Relaxed structures: amorphous B52Si48 oxynitride with 25% N

A learned potential made each cell by melting and quenching, and DFT then relaxed it at 0 K.

A cell of the glass, with its volume free (B21N15O47Si19), relaxed in r2SCAN+rVV10:
102
Lattice="10.771 0 0 0 10.771 0 0 0 10.771" pbc="T T T"
B 0.006 1.431 0.096
O 0.885 6.71 0.087
N 2.403 8.625 0.055
O 9.45 1.943 0.201
B 6.9 8.088 0.219
Si 4.289 8.63 0.181
O 0.201 0.1 0.333
O 5.111 4.507 0.643
O 5.948 8.921 0.609
Si 6.346 3.444 0.728
Si 8.191 5.76 0.663
O 7.133 6.933 0.926
Si 4.386 5.909 1.147
O 0.737 4.364 1.16
N 7.665 4.305 1.428
Si 1.238 5.896 1.443
B 2.392 8.927 1.441
O 9.525 6.097 1.487
O 2.831 5.699 1.592
O 5.974 2.178 1.673
N 3.778 9 1.832
Si 0.103 10.405 1.914
N 1.243 9.128 2.299
N 9.333 9.819 2.261
O 4.981 6.597 2.517
O 0.749 0.969 2.645
B 9.871 6.624 2.649
B 6.757 1.737 2.71
B 8.067 3.84 2.742
N 0.499 6.773 2.87
Si 4.476 8.084 3.036
O 6.586 0.503 3.221
O 7.711 2.605 3.232
B 0.703 8.204 3.19
O 8.773 7.188 3.5
O 8.763 4.662 3.63
Si 9.064 8.993 3.617
O 5.749 8.758 3.763
O 2.789 2.286 3.956
Si 1.469 1.286 4.089
O 3.273 7.852 4.127
O 10.595 8.744 4.341
Si 6.47 10.089 4.291
Si 8.198 5.864 4.536
O 4.457 3.887 4.576
O 7.965 9.485 4.699
O 0.317 2.272 4.776
O 6.634 5.6 4.803
B 3.492 2.915 4.94
N 1.714 10.698 5.013
Si 5.259 4.976 5.491
O 5.66 10.68 5.544
O 1.686 6.362 5.579
Si 3.112 7.217 5.573
B 10.209 1.933 5.718
Si 0.375 10.096 5.661
O 9.049 6.213 5.83
O 4.338 6.231 5.877
O 9.411 2.924 6.234
B 1.61 5.229 6.232
N 10.028 0.568 6.277
O 3.33 2.597 6.273
O 2.961 8.296 6.742
N 1.643 4.174 6.923
O 5.63 4.282 6.897
N 0.246 8.923 6.91
Si 5.71 0.496 7.036
O 6.337 1.984 6.975
B 9.398 6.345 7.137
B 6.53 3.316 7.203
B 2.5 3.115 7.258
B 8.747 2.809 7.399
B 9.421 0.527 7.57
O 7.756 3.738 7.639
B 9.791 8.766 7.625
Si 1.744 8.715 7.726
O 4.326 0.573 7.798
O 9.944 5.325 7.822
O 6.69 10.208 7.803
N 9.107 7.563 7.886
O 9.18 9.98 8.196
N 8.916 1.672 8.287
O 2.103 10.145 8.356
O 2.544 2.627 8.54
O 1.482 7.558 8.81
Si 3.483 10.694 9.011
Si 7.605 9.847 9.056
B 9.7 5.188 9.169
B 8.432 7.265 9.163
O 4.463 9.566 9.596
B 2.188 2.036 9.72
O 10.39 4.246 9.819
N 8.629 5.958 9.771
N 7.666 8.314 9.756
Si 8.241 1.728 9.921
O 7.632 0.24 10.143
O 2.999 0.997 10.131
O 7.005 2.797 10.125
B 1.603 7.672 10.184
N 1.002 2.385 10.49
B 0.462 3.725 10.747
O 4.468 6.963 10.69

A cell of the glass, with its volume free (B20N16O44Si19), relaxed in r2SCAN+rVV10:
99
Lattice="10.8033 0 0 0 10.8033 0 0 0 10.8033" pbc="T T T"
N 7.69 7.231 0.073
B 4.674 9.173 0.064
N 9.895 0.745 0.215
B 9.443 2.11 0.29
B 8.447 6.053 0.297
O 9.835 6.109 0.311
O 9.169 9.207 0.318
O 5.484 8.151 0.425
N 2.893 5.247 0.489
O 7.861 4.875 0.663
B 0.054 6.942 0.677
B 8.968 10.55 0.686
O 5.056 1.795 0.901
B 8.195 8.372 0.879
O 3.648 9.531 0.852
O 7.824 0.09 1.312
O 9.099 2.688 1.452
B 2.873 10.145 1.765
O 2.948 2.999 1.963
Si 8.254 3.973 1.954
Si 2.614 4.573 1.968
N 0.221 7.155 2.097
O 7.715 8.621 2.092
O 1.656 9.58 2.066
Si 4.046 1.857 2.176
O 3.238 0.482 2.396
O 1.035 4.615 2.416
B 7.625 10.047 2.482
O 6.897 3.513 2.669
Si 10.734 5.66 2.938
Si 1.324 8.233 2.864
N 9.194 4.844 3.093
O 6.335 10.26 3.093
O 3.484 5.253 3.199
O 2.74 7.505 3.15
O 8.751 10.418 3.394
O 4.839 2.209 3.549
B 3.474 6.507 3.738
Si 6.068 3.137 3.988
O 0.678 8.665 4.287
B 6.172 9.949 4.39
B 9.491 4.81 4.509
N 10.641 5.735 4.661
B 8.495 10.72 4.651
O 5.681 4.49 4.771
O 4.924 9.516 4.802
O 7.006 2.289 5.008
N 4.202 6.827 4.951
N 9.366 1.032 5.263
B 1.259 9.316 5.337
N 7.309 10.135 5.316
B 10.732 0.8 5.554
N 9.163 3.917 5.64
Si 4.059 8.436 5.62
O 2.526 8.996 5.74
O 0.857 1.851 5.817
Si 8.394 2.359 5.794
Si 5.068 5.579 5.764
B 0.551 5.611 5.868
O 1.868 5.319 6.032
N 0.436 10.313 6.013
O 6.212 6.289 6.658
B 9.984 4.216 6.761
B 1.12 2.513 6.931
O 4.194 4.828 6.92
O 10.573 5.391 7.03
Si 7.418 9.848 6.988
Si 2.666 4.675 7.319
N 4.617 8.443 7.255
O 5.138 2.23 7.364
O 8.921 10.148 7.396
N 8.081 2.206 7.538
N 2.368 2.934 7.495
O 10.57 3.104 7.53
Si 10.492 10.126 7.524
O 7.261 8.38 7.617
Si 5.958 7.461 7.749
O 6.457 0.067 7.805
O 3.384 0.239 7.781
Si 3.682 1.841 8.027
Si 6.506 1.658 8.089
O 0.176 8.752 8.214
Si 3.895 9.57 8.347
Si 9.542 2.087 8.47
N 10.621 0.734 8.598
O 2.293 5.585 8.611
O 2.662 8.692 8.935
O 5.843 6.884 9.257
Si 1.163 8.71 9.503
O 3.891 2.046 9.639
O 4.851 9.797 9.644
O 6.299 1.928 9.687
O 9.412 2.831 9.894
B 10.782 0.277 9.988
Si 2.145 6.02 10.147
O 0.888 10.104 10.278
B 5.079 1.922 10.357
N 1.044 7.289 10.427
B 6.327 7.387 10.46

A cell of the glass, with its volume free (B21N15O47Si19), relaxed in r2SCAN+rVV10:
102
Lattice="10.8781 0 0 0 10.8781 0 0 0 10.8781" pbc="T T T"
O 9.105 6.834 0.095
Si 6.951 2.011 0.285
B 0.563 2.178 0.257
Si 4.641 8.818 0.274
B 1.071 5.644 0.509
Si 10.383 7.727 0.539
N 5.508 1.252 0.604
O 4.171 7.263 0.56
N 2.301 4.945 0.816
O 0.636 6.748 1.21
O 0.9 1.752 1.439
B 4.705 1.293 1.616
O 7.663 2.471 1.677
O 9.768 8.687 1.686
B 3.852 7.727 1.848
O 4.204 9.088 1.864
O 4.598 4.632 2.109
Si 3.154 5.321 2.304
B 9.889 9.743 2.522
O 0.241 10.38 2.546
N 3.876 1.305 2.665
O 3.217 6.921 2.712
B 5.801 4.878 2.767
Si 0.405 1.077 2.853
B 7.198 2.58 2.993
N 6.208 6.109 3.247
O 9.849 1.635 3.293
N 8.775 10.279 3.319
B 2.844 1.409 3.398
B 8.726 0.851 3.491
N 6.394 3.643 3.452
O 2.441 4.735 3.664
O 7.593 1.54 3.841
N 1.609 1.473 4.014
O 7.832 7.792 4.126
B 7.129 6.58 4.192
Si 7.799 9.358 4.422
O 6.29 9.945 4.484
Si 6.176 4.519 4.907
O 3.968 9.864 4.978
B 5.188 10.542 4.969
Si 3.03 4.66 5.181
O 4.612 4.914 5.248
N 7.336 5.672 5.354
O 5.228 0.896 5.597
Si 1.539 2.156 5.64
O 2.827 3.117 5.664
O 0.163 2.977 5.886
O 8.481 9.668 5.889
O 4.298 7.641 5.989
B 3.996 9.005 6.037
O 9.252 4.474 6.18
O 6.208 3.355 6.283
O 2.2 5.556 6.253
B 8.388 5.556 6.329
O 0.045 10.662 6.331
B 10.458 4.009 6.622
O 1.916 1.037 6.758
Si 5.788 1.775 6.785
O 6.665 7.885 7.031
Si 9.629 9.911 6.965
B 1.182 10.812 7.109
O 8.538 6.436 7.386
Si 5.094 7.908 7.434
N 4.252 9.41 7.433
O 7.102 1.283 7.544
B 5.441 3.794 7.495
O 10.226 8.553 7.6
N 0.225 4.539 7.82
Si 1.599 5.575 7.771
B 7.705 7.451 7.819
N 4.779 2.617 7.918
O 5.68 5.009 7.931
O 1.412 7.135 8.185
N 1.615 9.907 8.166
O 9.159 10.819 8.219
Si 0.649 8.499 8.575
Si 3.293 10.136 8.639
Si 7.729 0.422 8.765
O 3.597 0.801 8.87
O 2.658 5.03 8.861
O 4.965 7.16 8.869
O 6.684 10.076 8.917
B 3.88 2.111 8.964
N 7.795 7.942 9.19
Si 10.579 4.087 9.407
Si 5.603 5.748 9.407
O 8.969 4.109 9.524
B 6.918 8.967 9.678
N 0.253 2.615 9.975
O 3.292 2.815 9.98
B 7.719 4.359 9.986
N 7.194 5.711 10.021
B 8.078 6.834 10.105
O 0.186 8.496 10.144
O 3.652 9.457 10.066
O 7.932 1.081 10.22
O 6.836 3.353 10.241
Si 3.172 4.412 10.271
O 0.319 5.298 10.305
O 4.681 4.929 10.386
O 6.231 8.859 10.865

A cell of the glass, with its volume free (B21N15O47Si19), relaxed in r2SCAN+rVV10:
102
Lattice="10.8636 0 0 0 10.8636 0 0 0 10.8636" pbc="T T T"
B 10.781 8.639 0.079
Si 6.135 10.364 0.213
Si 3.11 3.701 0.302
B 0.4 4.522 0.531
O 4.682 6.887 0.471
B 5.768 7.688 0.711
N 9.705 8.914 0.718
O 7.641 10.734 0.675
Si 9.244 10.526 0.785
N 1.505 3.666 0.916
O 8.567 5.257 0.972
O 4.219 3.867 1.491
O 0.03 5.504 1.454
O 5.19 10.509 1.534
B 9.571 5.708 1.775
O 6.504 7.345 1.829
O 9.678 0.281 2.217
B 4.721 2.913 2.316
O 1.69 1.392 2.353
Si 1.089 2.892 2.388
O 6.064 2.831 2.571
O 10.364 2.743 2.67
B 6.054 6.537 2.837
O 2.743 8.265 2.769
B 2.901 1.071 2.865
O 3.925 1.986 2.939
O 9.308 6.25 3.002
Si 4.92 10.367 3.129
O 4.742 6.425 3.229
B 2.254 9.51 3.174
N 3.203 10.612 3.277
Si 9.731 1.389 3.378
O 0.931 9.63 3.498
O 6.963 5.863 3.63
O 1.728 3.63 3.679
O 8.233 1.817 3.801
Si 6.627 1.946 3.829
B 8.28 5.946 3.815
Si 3.936 7.728 3.755
O 5.103 8.885 3.792
O 5.961 0.47 3.899
B 0.33 10.224 4.568
N 10.63 0.724 4.705
B 1.351 4.433 4.684
O 0.051 4.542 5.124
O 8.736 5.704 5.137
O 6.31 2.829 5.154
N 2.339 5.302 5.274
N 3.176 7.625 5.29
B 2.056 6.709 5.405
N 0.656 7.152 5.645
Si 10.381 5.91 5.824
N 0.376 9.713 5.94
B 3.182 4.591 6.194
B 7.004 2.499 6.303
B 3.887 8.416 6.303
Si 0.293 0.557 6.407
B 0.709 8.436 6.442
O 2.746 3.318 6.482
O 3.473 9.695 6.53
Si 8.126 5.012 6.647
O 8.016 3.415 6.672
N 1.898 1.009 6.77
O 4.214 5.162 6.834
O 6.726 5.687 6.819
O 6.729 1.341 6.904
N 5.038 7.85 6.94
B 2.841 2.088 7.047
N 9.553 5.735 7.322
Si 5.307 6.209 7.355
B 6.054 8.757 7.455
O 5.852 10.065 7.554
Si 3.058 10.852 7.582
O 10.283 1.022 7.692
O 1.245 8.208 7.687
O 7.261 8.163 7.77
N 3.884 1.473 7.889
O 9.541 8.128 8.077
B 8.377 8.895 8.128
Si 6.835 0.381 8.301
B 9.405 6.781 8.34
N 8.289 10.254 8.46
Si 9.256 0.735 8.948
O 2.579 10.066 8.948
O 5.315 6.079 8.966
Si 2.01 8.557 9.045
N 7.899 1.72 9.079
O 5.834 3.024 9.207
B 7.227 2.92 9.296
O 3.131 7.446 9.257
Si 4.716 1.819 9.359
O 7.859 4.144 9.51
O 9.082 6.441 9.607
N 5.644 0.436 9.742
Si 4.073 6.341 9.957
O 3.191 5.01 10.211
O 10.467 4.293 10.307
Si 8.963 4.969 10.276
O 1.02 8.36 10.325
O 9.979 0.488 10.396
O 3.565 2.341 10.403
O 6.071 8.741 10.766

A cell of the glass, with its volume free (B20N16O46Si20), relaxed in r2SCAN+rVV10:
102
Lattice="11.1237 0 0 0 11.1237 0 0 0 11.1237" pbc="T T T"
O 0.251 8.831 0.046
O 4.939 7.224 0.075
O 3.474 11.109 0.102
Si 1.463 5.471 0.335
O 5.344 4.526 0.401
Si 8.281 9.447 0.45
N 8.899 7.817 0.63
O 0.137 6.305 0.705
Si 6.071 3.221 1.04
Si 5.361 6.035 1.08
O 3.063 8.726 1.231
B 8.283 6.715 1.264
Si 3.01 10.334 1.442
O 8.999 5.525 1.601
O 2.119 4.909 1.713
N 6.935 6.265 1.655
B 7.734 5.042 1.834
N 7.842 10.122 1.909
O 5.102 2.402 2.029
O 7.314 3.761 1.95
O 1.54 10.819 1.974
B 8.271 0.147 2.295
O 4.248 5.926 2.271
B 3.034 5.396 2.613
O 8.692 1.316 2.662
N 4.062 10.9 2.656
O 2.607 1.999 2.859
Si 4.175 1.49 2.951
Si 1.539 0.775 3.203
O 0.047 1.288 3.392
O 9.903 3.546 3.498
Si 9.761 1.951 3.759
O 2.772 5.368 3.957
O 8.791 5.832 4.375
Si 3.79 10.736 4.358
N 4.646 1.151 4.606
Si 9.953 4.689 4.628
N 2.103 11.074 4.615
O 0.229 5.486 4.692
O 4.172 9.288 4.928
O 6.365 2.893 4.998
O 10.325 8.347 5.02
B 5.985 1.271 5.088
Si 1.739 5.862 5.091
B 9.115 8.999 5.13
O 9.072 10.345 5.058
B 8.288 0.392 5.342
N 9.125 1.636 5.286
B 6.441 4.101 5.257
N 1.869 7.574 5.348
N 6.914 0.373 5.462
N 6.388 5.461 5.487
Si 7.885 6.428 5.579
N 7.911 8.166 5.583
Si 3.427 8.161 5.817
B 1.262 11.113 5.803
O 4.529 6.982 5.901
Si 0.492 8.409 6.024
N 9.562 3.98 6.144
B 5.059 5.765 6.071
O 0.919 1.233 6.306
B 9.057 2.619 6.358
O 0.808 9.962 6.379
O 2.142 5.106 6.475
O 4.48 4.754 6.776
B 7.718 8.832 6.792
O 8.51 6.004 7.03
B 9.543 5.068 7.121
B 3.169 4.635 7.228
O 3.214 8.812 7.258
O 0.062 7.704 7.419
B 0.527 1.677 7.537
N 8.514 2.255 7.61
O 0.681 2.998 7.892
O 10.581 5.447 7.899
N 7.879 9.459 7.896
B 7.776 1.469 8.294
B 10.682 6.783 8.283
O 2.984 4.046 8.439
O 0.119 0.804 8.522
Si 3.764 9.562 8.551
O 5.347 9.655 8.588
O 3.173 11.063 8.611
Si 6.836 10.111 9.007
N 6.906 0.746 9.095
Si 1.665 3.379 9.143
O 10.288 7.118 9.525
B 0.824 0.875 9.686
O 4.735 1.729 9.827
O 3.221 8.702 9.771
Si 3.341 0.914 9.916
N 1.935 1.851 9.874
B 6.08 1.573 9.995
O 1.14 4.368 10.319
O 7.061 9.543 10.511
O 0.638 11.063 10.631
O 2.506 6.519 10.831
B 10.869 10.069 10.882
O 9.527 10.296 10.888
O 6.684 2.256 11.012
Si 10.46 7.485 11.083
Si 3.426 7.81 11.063

A cell of the glass, with its volume free (B21N15O45Si18), relaxed in r2SCAN+rVV10:
99
Lattice="10.999 0 0 0 10.999 0 0 0 10.999" pbc="T T T"
Si 8.934 0.782 0.387
O 3.614 3.507 0.467
Si 4.775 8.124 0.539
O 3.194 8.235 0.505
N 1.151 9.68 0.507
B 3.126 2.257 0.607
O 9.198 2.338 0.718
O 10.807 4.334 0.782
O 5.223 9.812 0.81
N 7.42 0.265 0.979
O 10.064 10.844 1.036
B 2.039 8.69 1.118
B 0.321 10.484 1.434
O 5.503 7.488 1.815
O 2.855 1.825 1.864
B 0.255 4.605 2.038
B 4.834 10.339 2.163
O 1.691 8.183 2.318
O 1.493 4.182 2.431
O 7.64 8.938 2.404
O 3.53 10.393 2.38
N 7.949 6.264 2.455
Si 7.389 10.517 2.526
B 9.135 5.855 2.656
Si 6.887 7.508 2.712
N 0.852 10.98 2.693
Si 2.455 0.57 2.776
N 10.42 5.401 2.96
O 2.909 6.287 3.033
O 5.806 10.713 2.985
B 2.395 7.53 3.338
O 8.42 0.24 3.487
Si 2.313 4.919 3.645
O 6.348 7.553 4.235
B 10.927 5.747 4.298
Si 0.648 0.353 4.406
N 2.284 0.987 4.417
O 3.429 4.09 4.436
B 8.918 1.02 4.481
N 2.441 8.104 4.618
O 1.124 5.262 4.712
N 10.289 1.147 4.941
B 1.605 8.998 5.009
O 10.246 6.584 5.127
O 0.753 9.931 5.331
B 3.254 1.265 5.44
O 8.245 1.813 5.369
B 7.022 7.455 5.417
O 4.301 0.387 5.672
O 7.701 8.569 5.869
B 9.537 1.923 6.049
Si 3.719 3.907 6.036
O 7.03 6.287 6.1
O 5.314 4.162 6.235
N 3.133 2.358 6.392
Si 10.446 6.632 6.762
B 8.604 8.763 6.887
O 2.96 4.99 6.982
Si 6.409 5.092 6.991
Si 4.966 0.295 7.159
N 9.864 2.472 7.249
O 10.051 5.209 7.345
O 0.915 7.089 7.268
O 9.49 7.825 7.256
O 5.576 9.76 7.338
O 7.633 4.186 7.49
O 6.422 0.945 7.636
N 8.543 10.02 7.633
B 2.805 1.78 7.699
Si 9.215 3.87 7.807
Si 6.936 10.421 8.033
O 1.617 2.038 8.244
O 5.63 5.831 8.224
N 3.787 0.863 8.3
B 2.967 5.193 8.322
B 1.672 7.325 8.381
N 0.312 0.039 8.941
O 2.513 6.362 8.877
Si 9.657 10.468 8.896
B 0.689 1.456 9.049
O 1.635 8.513 9.069
O 3.392 4.202 9.189
N 9.263 4.076 9.583
O 6.754 9.995 9.614
B 3.993 1.05 9.706
O 10.094 9.098 9.709
O 8.831 0.585 9.773
Si 5.943 6.161 9.783
Si 0.679 9.572 9.83
B 8.382 5.069 9.938
O 0.224 2.257 10.08
O 5.376 7.666 10.144
N 7.543 6.01 10.167
O 5.231 0.981 10.351
B 3.979 4.322 10.429
O 2.96 1.403 10.531
O 4.97 5.204 10.689
Si 10.168 3.25 10.765
Si 6.241 10.843 10.851
